Relaxed structures from a DFT study of interstitial F at the coincidence interface of Al-terminated θ-CuAl2(001) with TiN(001)

They can include metastable forms and reference structures, such as a clean host or a free molecule. Learned potentials proposed many of the starting structures, and made any amorphous part.

A slab (Al48Cu24FN32Ti32), relaxed in r2SCAN with the first 28 atoms held:
137
Lattice="6.0007 6.0007 0 -6.0007 6.0007 0 0 0 34.26" pbc="T T F"
N 0.001 3.001 12.831
N -2.999 6.002 12.831
N 3.002 6.001 12.831
N 0.001 9.002 12.831
N 0.001 0.001 12.852
Ti 1.492 1.51 12.868
N -2.999 3.001 12.852
N 3.002 3.001 12.852
Ti -4.491 4.51 12.868
Ti -1.49 4.492 12.868
Ti 1.51 4.51 12.868
N 0.001 6.001 12.852
Ti -1.508 7.493 12.868
Ti 1.492 7.511 12.868
Ti 4.493 7.492 12.868
Ti -1.49 10.493 12.868
Cu 0.001 0.001 14.768
Cu -2.999 3.001 14.768
Cu 3.002 3.001 14.768
Cu 0.001 6.001 14.768
Al 0.996 2.006 15.966
Al -0.994 3.996 15.966
Al -3.994 5.006 15.966
Al 2.007 5.006 15.966
Al -2.004 6.997 15.966
Al 3.997 6.996 15.966
Al 0.996 8.007 15.966
Al -0.994 9.997 15.966
N -1.499 1.501 6.492
N 1.501 1.501 6.493
N -4.499 4.501 6.492
N -1.499 4.501 6.493
N 1.502 4.501 6.492
N 4.502 4.501 6.493
N -1.499 7.502 6.492
N 1.501 7.502 6.493
Ti 0.001 0.001 6.655
Ti -2.999 3.001 6.655
Ti 0.001 3.001 6.654
Ti 3.002 3.001 6.655
Ti -2.999 6.001 6.654
Ti 0.001 6.001 6.655
Ti 3.002 6.001 6.654
Ti 0.001 9.002 6.654
N 0.001 0.001 8.643
N -2.999 3.001 8.643
N 0.001 3.001 8.63
N 3.002 3.001 8.642
N -2.999 6.001 8.63
N 0.001 6.001 8.642
N 3.002 6.001 8.63
N 0.001 9.002 8.63
Ti -1.499 1.5 8.662
Ti 1.501 1.501 8.662
Ti -4.499 4.502 8.662
Ti -1.499 4.501 8.662
Ti 1.502 4.502 8.662
Ti -1.499 7.501 8.662
Ti 1.501 7.502 8.662
Ti -1.499 10.501 8.662
Ti 0.001 3.001 10.744
Ti -2.999 6.002 10.745
Ti 3.001 6.001 10.745
Ti 0.001 9.002 10.744
Ti 0.001 0.001 10.751
N 1.5 1.502 10.802
Ti -2.999 3.001 10.752
Ti 3.001 3.001 10.752
N -4.498 4.503 10.803
N -1.497 4.5 10.802
N 1.503 4.503 10.803
Ti 0.001 6.001 10.752
N -1.501 7.5 10.803
N 1.5 7.503 10.803
N 4.5 7.5 10.803
N -1.497 10.5 10.802
Cu 0.001 0 17.175
Cu -2.998 3 17.175
Cu 0.001 6.002 17.172
Cu -2.998 9.001 17.171
Al 0.955 3.955 18.348
Al -0.951 2.044 18.358
Al -2.044 5.043 18.352
Al 3.958 5.045 18.353
Al -3.955 6.957 18.351
Al 2.05 6.957 18.352
Al -0.95 8.047 18.352
Al 0.957 9.958 18.358
Cu -2.997 3 19.573
Cu -5.998 6.001 19.574
Cu 0.003 6 19.56
Cu -2.998 9.001 19.559
Al 0.965 2.037 20.742
Al -0.959 3.963 20.741
Al -3.957 5.039 20.745
Al 2.047 5.043 20.729
Al -2.034 6.964 20.736
Al 0.968 8.039 20.741
Al -0.959 9.966 20.739
Al 3.968 6.965 20.751
Cu 3.003 3.003 21.937
Cu 0.007 5.999 21.938
Cu -2.996 3.003 21.965
Cu -5.993 5.999 21.965
Al 0.962 3.957 23.134
Al -2.038 5.045 23.145
Al 3.971 5.042 23.146
Al -3.951 6.958 23.144
Al 2.047 6.967 23.147
Al -0.953 8.044 23.136
Al -0.961 2.035 23.163
Al 0.975 9.969 23.17
Cu 0.01 6.003 24.326
Cu -2.992 9.005 24.326
Cu -2.991 3.01 24.375
Cu -5.983 6.003 24.373
Al 0.964 2.059 25.506
Al -0.935 3.96 25.507
Al 2.075 5.067 25.483
Al -2.051 6.945 25.498
Al 3.97 6.963 25.538
Al 0.959 8.071 25.508
Al -0.922 9.953 25.504
Al -3.974 5.019 25.61
Cu -2.998 3.013 26.848
Cu -5.981 5.996 26.844
Cu 0.019 6.018 26.775
Cu -2.978 9.012 26.775
Al -2.039 5.116 27.748
Al -3.883 6.956 27.749
Al -0.829 8.168 27.693
Al -0.872 2.12 27.752
Al 0.973 3.968 27.751
Al 3.938 5.069 27.76
Al 2.085 6.92 27.756
Al 1.035 10.031 28.134
F 1.324 10.316 29.76
